Relaxed structures: Ge/Si0.5625Ge0.34375Sn0.09375 on Ge(001)

Each layer is strained to the substrate's lattice, and an alloy is one quasirandom cell.

A superlattice of the two layers (Ge66Si26Sn4), relaxed in r2SCAN:
96
Lattice="7.9903 0 0 0 7.9903 0 0 0 33.6591" pbc="T T T"
Ge 4.005 4.014 0.646
Ge 7.976 4.013 0.641
Ge 3.991 7.967 0.648
Ge 7.989 7.963 0.7
Ge 1.994 3.994 2.055
Ge 5.991 4.002 2.079
Ge 2.007 7.987 2.087
Ge 5.978 7.98 2.086
Ge 1.999 2.003 3.485
Ge 5.987 1.997 3.486
Ge 2 5.984 3.49
Ge 5.987 5.99 3.505
Ge 3.993 2 4.906
Ge 7.989 1.997 4.9
Ge 0.002 5.991 4.908
Ge 3.99 5.988 4.915
Ge 0.001 0.001 6.323
Ge 3.993 0.001 6.324
Ge 0 3.993 6.322
Ge 3.994 3.992 6.324
Ge 1.997 0.002 7.744
Ge 5.993 0.001 7.742
Ge 2 3.993 7.737
Ge 5.99 3.994 7.735
Ge 2.001 2.003 9.157
Ge 5.991 2.004 9.157
Ge 2.001 5.988 9.154
Ge 5.991 5.987 9.154
Ge 0.002 2.013 10.566
Ge 3.995 2 10.579
Ge 0.001 5.98 10.564
Ge 3.996 5.993 10.578
Ge 0 0.001 11.947
Ge 3.999 0.001 11.996
Ge 0.006 3.997 12.009
Ge 3.993 3.997 12.001
Ge 1.973 -0.001 13.376
Ge 6.022 0.003 13.383
Ge 2.005 3.998 13.437
Ge 5.989 3.995 13.42
Ge 1.984 1.969 14.819
Ge 6.012 1.983 14.819
Ge 1.985 6.024 14.827
Ge 6.012 6.011 14.813
Ge 3.999 1.887 16.201
Ge 4.007 6.108 16.202
Ge 0.004 1.998 16.273
Ge 7.986 5.997 16.272
Si 7.963 0.001 17.629
Si 0.02 3.999 17.641
Si 4.028 0.003 17.666
Sn 3.977 3.998 17.693
Si 6.025 0.023 19
Ge 1.97 7.985 18.981
Si 1.847 4.007 19.096
Ge 6.142 3.976 19.117
Si 6.054 1.946 20.403
Ge 1.928 2.001 20.409
Ge 6.051 6.051 20.441
Ge 1.926 5.995 20.45
Ge 4.024 1.989 21.668
Si 3.993 6 21.683
Ge 7.954 1.944 21.902
Si 7.979 6.042 21.913
Sn 4.03 4.017 23.253
Ge 7.956 4.024 23.274
Sn 3.992 7.967 23.28
Si 7.987 7.96 23.293
Si 1.856 7.98 24.715
Si 6.13 7.976 24.718
Ge 1.911 4.007 24.76
Si 6.086 4.011 24.768
Si 1.937 1.947 26.04
Si 6.057 1.979 26.019
Si 1.942 6.047 26.093
Si 6.053 6.015 26.071
Ge 4.002 1.872 27.292
Si 4.006 6.116 27.303
Ge 7.988 1.992 27.48
Si 7.984 6 27.482
Si 0.017 4.024 28.821
Sn 3.973 4.016 28.755
Si 4.032 7.963 28.758
Si 7.958 7.962 28.819
Si 5.986 0.006 30.148
Ge 2.007 7.97 30.117
Si 1.889 4.011 30.224
Ge 6.093 3.981 30.243
Si 6.006 1.949 31.526
Ge 1.977 1.998 31.525
Ge 1.979 5.988 31.592
Ge 6.002 6.038 31.592
Ge 4.02 1.995 32.895
Ge 7.958 1.96 32.931
Si 3.992 5.991 32.935
Si 7.985 6.02 32.965
